Relaxed structures from a DFT study of Sb on C's site at the coherent twin boundary on (111) in C (Fd-3m)

They can include metastable forms and reference structures, such as a clean host or a free molecule. Learned potentials proposed many of the starting structures, and made any amorphous part.

A guest at one site (C431Sb, charge +1), relaxed in r2SCAN:
432
Lattice="7.5515 -4.3599 0 0 8.7197 0 0 0 37.0507" pbc="T T T"
C 3.789 -2.188 1.515
C 6.271 -2.101 1.528
Sb 0.001 0 1.504
C 2.598 -0.02 1.528
C 5.035 0 1.518
C 6.236 2.12 1.528
C 3.763 2.172 1.515
C 1.282 2.259 1.528
C 4.955 4.34 1.528
C 0.001 4.375 1.515
C 2.518 4.36 1.518
C 1.316 6.48 1.528
C 5.031 -2.904 2.046
C 3.826 -0.735 2.036
C 6.276 -0.68 2.036
C 5.003 1.414 2.036
C 2.522 1.455 2.046
C 3.727 3.625 2.036
C 1.277 3.68 2.036
C 0.001 5.808 2.046
C 2.55 5.774 2.036
C 1.522 -0.878 2.147
C 0.001 1.756 2.147
C 6.031 3.481 2.147
C 5.03 -2.904 3.594
C 1.315 -0.759 3.645
C 3.79 -0.731 3.6
C 6.29 -0.712 3.6
C 5.024 1.443 3.6
C 0.001 1.518 3.645
C 2.522 1.456 3.594
C 1.262 3.647 3.6
C 3.762 3.629 3.6
C 6.237 3.601 3.645
C 0.001 5.808 3.594
C 2.528 5.803 3.6
C 6.281 -3.626 4.115
C 5.04 -1.451 4.114
C 1.271 0.734 4.115
C 3.776 0.721 4.114
C 6.289 0.729 4.114
C 2.513 2.909 4.114
C 1.264 5.089 4.114
C 3.776 5.081 4.114
C 0.001 7.252 4.115
C 2.548 -1.471 4.154
C 0.001 2.942 4.154
C 5.004 2.889 4.154
C 6.291 -3.632 5.657
C 2.534 -1.463 5.676
C 5.038 -1.454 5.658
C 1.261 0.728 5.657
C 3.775 0.724 5.658
C 6.292 0.729 5.658
C 0.001 2.926 5.676
C 2.515 2.906 5.658
C 5.018 2.897 5.676
C 1.26 5.089 5.658
C 3.778 5.084 5.658
C 0.001 7.264 5.657
C 3.784 -2.185 6.181
C 6.294 -2.176 6.174
C 0.001 0 6.165
C 2.521 -0.003 6.174
C 5.035 0 6.171
C 1.259 2.184 6.174
C 3.768 2.175 6.181
C 6.29 2.178 6.174
C 0.001 4.369 6.181
C 2.518 4.36 6.171
C 5.032 4.357 6.174
C 1.263 6.538 6.174
C 3.781 -2.183 7.714
C 6.293 -2.18 7.711
C 0.001 0 7.706
C 2.518 0 7.711
C 5.035 0 7.709
C 1.259 2.18 7.711
C 3.772 2.177 7.714
C 6.293 2.18 7.711
C 0.001 4.365 7.714
C 2.518 4.36 7.709
C 5.035 4.36 7.711
C 1.259 6.539 7.711
C 5.036 -2.908 8.229
C 1.259 -0.727 8.224
C 3.777 -0.728 8.226
C 6.294 -0.726 8.226
C 0.001 1.453 8.224
C 2.516 1.452 8.229
C 5.034 1.453 8.226
C 1.259 3.634 8.226
C 3.775 3.632 8.226
C 6.293 3.633 8.224
C 0.001 5.815 8.229
C 2.519 5.812 8.226
C 5.036 -2.907 9.789
C 1.259 -0.727 9.787
C 3.777 -0.727 9.788
C 6.293 -0.727 9.788
C 0.001 1.453 9.787
C 2.517 1.453 9.789
C 5.035 1.453 9.788
C 1.259 3.633 9.788
C 3.776 3.633 9.788
C 6.294 3.633 9.787
C 0.001 5.814 9.789
C 2.518 5.813 9.788
C 3.777 -2.18 10.304
C 6.294 -2.18 10.304
C 0.001 0 10.303
C 2.518 0 10.304
C 5.035 0 10.304
C 1.259 2.18 10.304
C 3.776 2.18 10.304
C 6.293 2.18 10.304
C 0.001 4.36 10.304
C 2.518 4.36 10.304
C 5.035 4.359 10.304
C 1.259 6.54 10.304
C 3.776 -2.18 11.84
C 6.294 -2.18 11.84
C 0.001 0 11.84
C 2.518 0 11.84
C 5.035 0 11.84
C 1.259 2.18 11.84
C 3.776 2.18 11.84
C 6.293 2.18 11.84
C 0.001 4.36 11.84
C 2.518 4.36 11.84
C 5.035 4.359 11.84
C 1.259 6.54 11.84
C 6.294 -3.633 12.352
C 2.518 -1.453 12.352
C 5.035 -1.453 12.352
C 1.259 0.726 12.352
C 3.776 0.726 12.352
C 6.293 0.727 12.352
C 0.001 2.906 12.352
C 2.518 2.906 12.352
C 5.035 2.906 12.352
C 1.259 5.086 12.352
C 3.776 5.086 12.352
C 0.001 7.266 12.352
C 6.293 -3.633 13.889
C 2.518 -1.453 13.89
C 5.035 -1.453 13.89
C 1.259 0.726 13.889
C 3.776 0.726 13.89
C 6.293 0.727 13.89
C 0.001 2.906 13.89
C 2.518 2.906 13.89
C 5.035 2.906 13.89
C 1.259 5.086 13.89
C 3.776 5.086 13.89
C 0.001 7.266 13.889
C 5.035 -2.907 14.401
C 1.259 -0.727 14.401
C 3.776 -0.727 14.401
C 6.293 -0.727 14.401
C 0.001 1.453 14.401
C 2.518 1.453 14.401
C 5.035 1.453 14.401
C 1.259 3.633 14.401
C 3.776 3.633 14.401
C 6.293 3.633 14.401
C 0.001 5.813 14.401
C 2.518 5.813 14.401
C 5.035 -2.907 15.939
C 1.259 -0.727 15.939
C 3.776 -0.727 15.939
C 6.293 -0.727 15.939
C 0.001 1.453 15.939
C 2.518 1.453 15.939
C 5.035 1.453 15.939
C 1.259 3.633 15.939
C 3.776 3.633 15.939
C 6.293 3.633 15.939
C 0.001 5.813 15.939
C 2.518 5.813 15.939
C 3.776 -2.18 16.451
C 6.293 -2.18 16.451
C 0.001 0 16.451
C 2.518 0 16.451
C 5.035 0 16.451
C 1.259 2.18 16.451
C 3.776 2.18 16.451
C 6.293 2.18 16.451
C 0.001 4.36 16.451
C 2.518 4.36 16.451
C 5.035 4.36 16.451
C 1.259 6.54 16.451
C 3.776 -2.18 17.988
C 6.293 -2.18 17.988
C 0.001 0 17.989
C 2.518 0 17.988
C 5.035 0 17.989
C 1.259 2.18 17.988
C 3.776 2.18 17.988
C 6.293 2.18 17.988
C 0.001 4.36 17.988
C 2.518 4.36 17.989
C 5.035 4.36 17.988
C 1.259 6.54 17.988
C 6.293 -3.633 18.5
C 2.518 -1.453 18.5
C 5.035 -1.453 18.5
C 1.259 0.726 18.5
C 3.776 0.726 18.5
C 6.293 0.726 18.5
C 0.001 2.906 18.5
C 2.518 2.906 18.5
C 5.035 2.906 18.5
C 1.259 5.086 18.5
C 3.776 5.086 18.5
C 0.001 7.266 18.5
C 6.293 -3.633 20.038
C 2.518 -1.453 20.038
C 5.035 -1.453 20.038
C 1.259 0.726 20.038
C 3.776 0.726 20.038
C 6.293 0.726 20.038
C 0.001 2.906 20.038
C 2.518 2.906 20.038
C 5.035 2.906 20.038
C 1.259 5.086 20.038
C 3.776 5.086 20.038
C 0.001 7.266 20.038
C 5.035 -2.907 20.55
C 1.259 -0.727 20.55
C 3.776 -0.727 20.55
C 6.293 -0.727 20.55
C 0.001 1.453 20.55
C 2.518 1.453 20.55
C 5.035 1.453 20.55
C 1.259 3.633 20.55
C 3.776 3.633 20.55
C 6.293 3.633 20.55
C 0.001 5.813 20.55
C 2.518 5.813 20.55
C 5.035 -2.907 22.087
C 1.259 -0.727 22.087
C 3.776 -0.727 22.087
C 6.293 -0.727 22.087
C 0.001 1.453 22.087
C 2.518 1.453 22.087
C 5.035 1.453 22.087
C 1.259 3.633 22.087
C 3.776 3.633 22.087
C 6.293 3.633 22.087
C 0.001 5.813 22.087
C 2.518 5.813 22.087
C 3.776 -2.18 22.599
C 6.293 -2.18 22.599
C 0.001 0 22.599
C 2.518 0 22.599
C 5.035 0 22.599
C 1.259 2.18 22.599
C 3.776 2.18 22.599
C 6.293 2.18 22.599
C 0.001 4.36 22.599
C 2.518 4.36 22.599
C 5.035 4.36 22.599
C 1.259 6.54 22.599
C 3.776 -2.18 24.137
C 6.293 -2.18 24.137
C 0.001 0 24.137
C 2.518 0 24.137
C 5.035 0 24.137
C 1.259 2.18 24.137
C 3.776 2.18 24.137
C 6.293 2.18 24.137
C 0.001 4.36 24.137
C 2.518 4.36 24.137
C 5.035 4.36 24.137
C 1.259 6.54 24.137
C 6.293 -3.633 24.649
C 2.518 -1.453 24.649
C 5.035 -1.453 24.649
C 1.259 0.726 24.649
C 3.776 0.726 24.649
C 6.293 0.726 24.649
C 0.001 2.906 24.649
C 2.518 2.906 24.649
C 5.035 2.906 24.649
C 1.259 5.086 24.649
C 3.776 5.086 24.649
C 0.001 7.266 24.649
C 6.293 -3.633 26.185
C 2.518 -1.453 26.185
C 5.035 -1.453 26.185
C 1.259 0.726 26.185
C 3.776 0.727 26.185
C 6.293 0.726 26.185
C 0.001 2.906 26.185
C 2.518 2.906 26.185
C 5.035 2.906 26.185
C 1.259 5.086 26.185
C 3.776 5.086 26.185
C 0.001 7.266 26.185
C 5.035 -2.907 26.701
C 1.259 -0.727 26.701
C 3.776 -0.727 26.701
C 6.293 -0.727 26.701
C 0.001 1.453 26.701
C 2.518 1.453 26.701
C 5.035 1.453 26.701
C 1.259 3.633 26.701
C 3.776 3.633 26.701
C 6.294 3.633 26.701
C 0.001 5.813 26.701
C 2.518 5.813 26.701
C 5.035 -2.907 28.263
C 1.259 -0.727 28.262
C 3.776 -0.727 28.262
C 6.293 -0.727 28.262
C 0.001 1.453 28.262
C 2.518 1.453 28.263
C 5.035 1.453 28.262
C 1.259 3.633 28.262
C 3.776 3.633 28.262
C 6.294 3.633 28.262
C 0.001 5.813 28.263
C 2.517 5.813 28.262
C 6.293 -3.633 28.778
C 2.517 -1.453 28.777
C 5.034 -1.453 28.778
C 1.259 0.727 28.778
C 3.777 0.727 28.778
C 6.293 0.726 28.778
C 0.001 2.906 28.777
C 2.518 2.907 28.778
C 5.035 2.907 28.777
C 1.259 5.086 28.778
C 3.776 5.086 28.778
C 0.001 7.266 28.778
C 6.293 -3.633 30.315
C 2.517 -1.453 30.313
C 5.034 -1.453 30.314
C 1.26 0.727 30.315
C 3.777 0.727 30.314
C 6.293 0.725 30.314
C 0.001 2.906 30.313
C 2.519 2.907 30.314
C 5.035 2.907 30.313
C 1.259 5.085 30.314
C 3.775 5.087 30.314
C 0.001 7.266 30.315
C 3.774 -2.179 30.825
C 6.293 -2.179 30.826
C 0.001 0 30.828
C 2.519 0 30.826
C 5.035 0 30.828
C 1.26 2.181 30.826
C 3.779 2.181 30.825
C 6.293 2.179 30.826
C 0.001 4.357 30.825
C 2.518 4.36 30.828
C 5.034 4.36 30.826
C 1.259 6.538 30.826
C 3.773 -2.178 32.362
C 6.291 -2.178 32.363
C 0.001 0 32.366
C 2.521 0.001 32.363
C 5.035 0 32.368
C 1.262 2.182 32.363
C 3.78 2.182 32.362
C 6.293 2.177 32.363
C 0.001 4.355 32.362
C 2.518 4.36 32.368
C 5.032 4.361 32.363
C 1.26 6.536 32.363
C 5.026 -2.902 32.869
C 1.263 -0.729 32.873
C 3.776 -0.726 32.88
C 6.293 -0.727 32.88
C 0.001 1.457 32.873
C 2.526 1.458 32.869
C 5.035 1.453 32.88
C 1.26 3.633 32.88
C 3.776 3.634 32.88
C 6.29 3.631 32.873
C 0.001 5.803 32.869
C 2.517 5.812 32.88
C 5.021 -2.899 34.4
C 1.267 -0.732 34.407
C 3.777 -0.726 34.424
C 6.292 -0.726 34.424
C 0.001 1.463 34.407
C 2.532 1.461 34.4
C 5.035 1.452 34.424
C 1.261 3.633 34.424
C 3.775 3.634 34.424
C 6.285 3.628 34.407
C 0.001 5.797 34.4
C 2.517 5.811 34.424
C 6.264 -3.617 34.893
C 2.522 -1.456 34.937
C 5.033 -1.451 34.937
C 1.288 0.743 34.893
C 3.779 0.727 34.937
C 6.293 0.724 34.937
C 0.001 2.911 34.937
C 2.52 2.908 34.937
C 5.031 2.904 34.937
C 1.26 5.084 34.937
C 3.774 5.087 34.937
C 0.001 7.233 34.893
C 6.265 -3.617 36.408
C 1.288 0.743 36.408
C 0.001 7.233 36.408
C 2.527 -1.459 36.486
C 5.035 -1.451 36.488
C 3.778 0.725 36.488
C 6.291 0.725 36.488
C 0.001 2.917 36.486
C 2.518 2.909 36.488
C 5.026 2.901 36.486
C 1.261 5.085 36.488
C 3.774 5.085 36.488
C 0.001 0 36.68
C 3.784 -2.185 37.011
C 6.296 -2.165 37
C 2.529 -0.01 37
C 5.035 0 37.009
C 1.257 2.195 37
C 3.768 2.175 37.011
C 6.279 2.174 37
C 0.001 4.369 37.011
C 2.518 4.36 37.009
C 5.023 4.35 37
C 1.273 6.534 37

A guest at one site (C431Sb, charge +1), relaxed in r2SCAN:
432
Lattice="7.5515 -4.3599 0 0 8.7197 0 0 0 37.0507" pbc="T T T"
C 3.768 -2.175 1.525
C 6.279 -2.175 1.536
C 2.529 0.01 1.536
C 5.035 0 1.527
C 1.273 2.185 1.536
C 3.784 2.185 1.525
C 6.296 2.165 1.536
C 0 4.351 1.525
C 2.518 4.36 1.527
C 5.023 4.369 1.536
C 1.256 6.525 1.536
C 0 0 1.856
C 5.026 -2.901 2.049
C 3.778 -0.726 2.048
C 6.291 -0.725 2.048
C 2.527 1.459 2.049
C 5.035 1.451 2.048
C 1.261 3.635 2.048
C 3.774 3.634 2.048
C 0 5.803 2.049
C 2.518 5.811 2.048
C 1.288 -0.743 2.128
C 0 1.487 2.128
C 6.264 3.617 2.128
C 5.03 -2.904 3.599
C 1.288 -0.743 3.643
C 3.779 -0.727 3.599
C 6.293 -0.724 3.599
C 0 1.487 3.643
C 2.522 1.456 3.599
C 5.033 1.451 3.599
C 1.26 3.636 3.599
C 3.773 3.633 3.599
C 6.264 3.616 3.643
C 0 5.808 3.599
C 2.52 5.811 3.599
C 6.285 -3.628 4.128
C 2.532 -1.461 4.135
C 5.035 -1.452 4.112
C 1.267 0.731 4.128
C 3.777 0.725 4.112
C 6.292 0.726 4.112
C 0 2.923 4.135
C 2.517 2.908 4.112
C 5.021 2.898 4.135
C 1.261 5.086 4.112
C 3.775 5.085 4.112
C 0 7.257 4.128
C 6.29 -3.631 5.662
C 2.526 -1.458 5.666
C 5.035 -1.453 5.656
C 1.263 0.729 5.662
C 3.776 0.726 5.656
C 6.293 0.727 5.656
C 0 2.917 5.666
C 2.517 2.907 5.656
C 5.026 2.902 5.666
C 1.26 5.087 5.656
C 3.776 5.086 5.656
C 0 7.262 5.662
C 3.78 -2.182 6.174
C 6.293 -2.177 6.173
C 0 0 6.17
C 2.521 -0.001 6.173
C 5.035 0 6.168
C 1.26 2.183 6.173
C 3.773 2.178 6.174
C 6.291 2.178 6.173
C 0 4.364 6.174
C 2.518 4.36 6.168
C 5.032 4.359 6.173
C 1.261 6.538 6.173
C 3.779 -2.181 7.709
C 6.293 -2.179 7.709
C 0 0 7.707
C 2.519 0 7.709
C 5.035 0 7.707
C 1.259 2.181 7.709
C 3.774 2.179 7.709
C 6.293 2.179 7.709
C 0 4.363 7.709
C 2.518 4.36 7.707
C 5.034 4.36 7.709
C 1.26 6.539 7.709
C 5.035 -2.907 8.225
C 1.26 -0.727 8.223
C 3.777 -0.727 8.224
C 6.293 -0.726 8.224
C 0 1.454 8.223
C 2.517 1.453 8.225
C 5.034 1.453 8.224
C 1.259 3.634 8.224
C 3.775 3.633 8.224
C 6.293 3.633 8.223
C 0 5.814 8.225
C 2.518 5.813 8.224
C 5.035 -2.907 9.786
C 1.259 -0.727 9.785
C 3.777 -0.727 9.786
C 6.293 -0.726 9.786
C 0 1.453 9.785
C 2.517 1.453 9.786
C 5.034 1.453 9.786
C 1.259 3.634 9.786
C 3.776 3.633 9.786
C 6.293 3.633 9.785
C 0 5.814 9.786
C 2.518 5.813 9.786
C 3.776 -2.18 10.301
C 6.293 -2.18 10.301
C 0 0 10.3
C 2.518 0 10.301
C 5.035 0 10.301
C 1.259 2.18 10.301
C 3.776 2.18 10.301
C 6.293 2.18 10.301
C 0 4.36 10.301
C 2.518 4.36 10.301
C 5.035 4.36 10.301
C 1.259 6.54 10.301
C 3.776 -2.18 11.837
C 6.293 -2.18 11.837
C 0 0 11.837
C 2.518 0 11.837
C 5.035 0 11.837
C 1.259 2.18 11.837
C 3.776 2.18 11.837
C 6.293 2.18 11.837
C 0 4.36 11.837
C 2.518 4.36 11.837
C 5.035 4.36 11.837
C 1.259 6.54 11.837
C 6.293 -3.633 12.349
C 2.518 -1.453 12.35
C 5.035 -1.453 12.349
C 1.259 0.727 12.349
C 3.776 0.727 12.349
C 6.293 0.727 12.349
C 0 2.907 12.35
C 2.518 2.907 12.349
C 5.035 2.907 12.35
C 1.259 5.087 12.349
C 3.776 5.086 12.349
C 0 7.266 12.349
C 6.293 -3.633 13.887
C 2.518 -1.453 13.887
C 5.035 -1.453 13.887
C 1.259 0.727 13.887
C 3.776 0.727 13.887
C 6.293 0.727 13.887
C 0 2.907 13.887
C 2.518 2.907 13.887
C 5.035 2.907 13.887
C 1.259 5.087 13.887
C 3.776 5.086 13.887
C 0 7.266 13.887
C 5.035 -2.907 14.399
C 1.259 -0.727 14.399
C 3.776 -0.727 14.399
C 6.293 -0.727 14.399
C 0 1.453 14.399
C 2.518 1.453 14.399
C 5.035 1.453 14.399
C 1.259 3.633 14.399
C 3.776 3.633 14.399
C 6.293 3.633 14.399
C 0 5.813 14.399
C 2.518 5.813 14.399
C 5.035 -2.907 15.936
C 1.259 -0.727 15.936
C 3.776 -0.727 15.936
C 6.293 -0.727 15.936
C 0 1.453 15.936
C 2.518 1.453 15.936
C 5.035 1.453 15.936
C 1.259 3.633 15.936
C 3.776 3.633 15.936
C 6.293 3.633 15.936
C 0 5.813 15.936
C 2.518 5.813 15.936
C 3.776 -2.18 16.448
C 6.293 -2.18 16.448
C 0 0 16.448
C 2.518 0 16.448
C 5.035 0 16.448
C 1.259 2.18 16.448
C 3.776 2.18 16.448
C 6.293 2.18 16.448
C 0 4.36 16.448
C 2.518 4.36 16.448
C 5.035 4.36 16.448
C 1.259 6.54 16.448
C 3.776 -2.18 17.986
C 6.293 -2.18 17.986
C 0 0 17.986
C 2.518 0 17.986
C 5.035 0 17.986
C 1.259 2.18 17.986
C 3.776 2.18 17.986
C 6.293 2.18 17.986
C 0 4.36 17.986
C 2.518 4.36 17.986
C 5.035 4.36 17.986
C 1.259 6.54 17.986
C 6.293 -3.633 18.498
C 2.518 -1.453 18.498
C 5.035 -1.453 18.498
C 1.259 0.727 18.498
C 3.776 0.727 18.498
C 6.293 0.727 18.498
C 0 2.907 18.498
C 2.518 2.907 18.498
C 5.035 2.907 18.498
C 1.259 5.086 18.498
C 3.776 5.086 18.498
C 0 7.266 18.498
C 6.293 -3.633 20.035
C 2.518 -1.453 20.035
C 5.035 -1.453 20.035
C 1.259 0.727 20.035
C 3.776 0.727 20.035
C 6.293 0.727 20.035
C 0 2.907 20.035
C 2.518 2.907 20.035
C 5.035 2.907 20.035
C 1.259 5.086 20.035
C 3.776 5.086 20.035
C 0 7.266 20.035
C 5.035 -2.907 20.547
C 1.259 -0.727 20.547
C 3.776 -0.727 20.547
C 6.293 -0.727 20.547
C 0 1.453 20.547
C 2.518 1.453 20.547
C 5.035 1.453 20.547
C 1.259 3.633 20.547
C 3.776 3.633 20.547
C 6.293 3.633 20.547
C 0 5.813 20.547
C 2.518 5.813 20.547
C 5.035 -2.907 22.085
C 1.259 -0.727 22.085
C 3.776 -0.727 22.085
C 6.293 -0.727 22.085
C 0 1.453 22.085
C 2.518 1.453 22.085
C 5.035 1.453 22.085
C 1.259 3.633 22.085
C 3.776 3.633 22.085
C 6.293 3.633 22.085
C 0 5.813 22.085
C 2.518 5.813 22.085
C 3.776 -2.18 22.597
C 6.293 -2.18 22.597
C 0 0 22.597
C 2.518 0 22.597
C 5.035 0 22.597
C 1.259 2.18 22.597
C 3.776 2.18 22.597
C 6.293 2.18 22.597
C 0 4.36 22.597
C 2.518 4.36 22.597
C 5.035 4.36 22.597
C 1.259 6.54 22.597
C 3.776 -2.18 24.134
C 6.293 -2.18 24.134
C 0 0 24.134
C 2.518 0 24.134
C 5.035 0 24.134
C 1.259 2.18 24.134
C 3.776 2.18 24.134
C 6.293 2.18 24.134
C 0 4.36 24.134
C 2.518 4.36 24.134
C 5.035 4.36 24.134
C 1.259 6.54 24.134
C 6.293 -3.633 24.646
C 2.518 -1.453 24.646
C 5.035 -1.453 24.646
C 1.259 0.727 24.646
C 3.776 0.727 24.646
C 6.293 0.727 24.646
C 0 2.907 24.646
C 2.518 2.907 24.646
C 5.035 2.907 24.646
C 1.259 5.086 24.646
C 3.776 5.087 24.646
C 0 7.266 24.646
C 6.293 -3.633 26.183
C 2.517 -1.453 26.183
C 5.035 -1.453 26.183
C 1.259 0.727 26.183
C 3.776 0.727 26.183
C 6.293 0.727 26.183
C 0 2.906 26.183
C 2.518 2.907 26.183
C 5.035 2.907 26.183
C 1.259 5.087 26.183
C 3.776 5.087 26.183
C 0 7.266 26.183
C 5.035 -2.907 26.698
C 1.259 -0.727 26.698
C 3.776 -0.727 26.698
C 6.293 -0.727 26.698
C 0 1.453 26.698
C 2.517 1.453 26.698
C 5.035 1.453 26.698
C 1.259 3.633 26.698
C 3.776 3.633 26.698
C 6.294 3.633 26.698
C 0 5.813 26.698
C 2.518 5.813 26.698
C 5.035 -2.907 28.261
C 1.259 -0.726 28.26
C 3.776 -0.726 28.26
C 6.293 -0.727 28.26
C 0 1.453 28.26
C 2.518 1.453 28.261
C 5.035 1.453 28.26
C 1.259 3.633 28.26
C 3.776 3.633 28.26
C 6.294 3.633 28.26
C 0 5.813 28.261
C 2.517 5.813 28.26
C 6.294 -3.633 28.776
C 2.517 -1.453 28.774
C 5.035 -1.453 28.776
C 1.259 0.726 28.776
C 3.776 0.727 28.776
C 6.293 0.726 28.776
C 0 2.905 28.774
C 2.518 2.907 28.776
C 5.036 2.907 28.774
C 1.259 5.086 28.776
C 3.776 5.087 28.776
C 0 7.267 28.776
C 6.293 -3.633 30.314
C 2.516 -1.452 30.309
C 5.034 -1.453 30.312
C 1.259 0.727 30.314
C 3.777 0.727 30.312
C 6.293 0.725 30.312
C 0 2.905 30.309
C 2.519 2.907 30.312
C 5.036 2.907 30.309
C 1.259 5.085 30.312
C 3.775 5.087 30.312
C 0 7.266 30.314
C 3.772 -2.177 30.821
C 6.293 -2.18 30.824
C 0 0 30.828
C 2.518 0 30.824
C 5.035 0 30.825
C 1.259 2.18 30.824
C 3.781 2.183 30.821
C 6.293 2.18 30.824
C 0 4.355 30.821
C 2.518 4.36 30.825
C 5.034 4.36 30.824
C 1.259 6.54 30.824
C 3.768 -2.175 32.355
C 6.29 -2.178 32.362
C 0 0 32.371
C 2.521 0.002 32.362
C 5.035 0 32.365
C 1.263 2.182 32.362
C 3.784 2.185 32.355
C 6.294 2.176 32.362
C 0 4.351 32.355
C 2.518 4.36 32.365
C 5.031 4.362 32.362
C 1.259 6.536 32.362
C 5.018 -2.897 32.86
C 1.261 -0.728 32.879
C 3.774 -0.724 32.877
C 6.292 -0.729 32.877
C 0 1.456 32.879
C 2.534 1.463 32.86
C 5.038 1.453 32.877
C 1.26 3.631 32.877
C 3.778 3.636 32.877
C 6.291 3.632 32.879
C 0 5.794 32.86
C 2.515 5.813 32.877
C 5.004 -2.889 34.382
C 1.271 -0.734 34.421
C 3.776 -0.721 34.422
C 6.288 -0.729 34.422
C 0 1.467 34.421
C 2.548 1.471 34.382
C 5.04 1.45 34.422
C 1.264 3.631 34.422
C 3.776 3.639 34.422
C 6.281 3.626 34.421
C 0 5.778 34.382
C 2.513 5.81 34.422
C 6.237 -3.601 34.89
C 2.522 -1.456 34.941
C 5.024 -1.443 34.936
C 3.79 0.731 34.936
C 6.29 0.712 34.936
C 1.315 0.759 34.89
C 0 2.912 34.941
C 2.528 2.917 34.936
C 5.03 2.904 34.941
C 1.262 5.072 34.936
C 3.762 5.091 34.936
C 0 7.202 34.89
C 6.031 -3.482 36.389
C 1.522 0.878 36.389
C 0 6.963 36.389
C 2.521 -1.455 36.49
C 5.003 -1.414 36.5
C 3.826 0.735 36.5
C 6.276 0.68 36.5
C 0 2.911 36.49
C 2.549 2.946 36.5
C 5.031 2.904 36.49
C 1.277 5.039 36.5
C 3.726 5.095 36.5
C 3.763 -2.172 37.021
C 6.236 -2.121 37.008
Sb 0 0 37.032
C 2.597 0.02 37.008
C 5.035 0 37.018
C 6.27 2.101 37.008
C 1.316 2.239 37.008
C 3.789 2.187 37.021
C 0 4.345 37.021
C 2.518 4.36 37.018
C 4.955 4.38 37.008
C 1.282 6.461 37.008
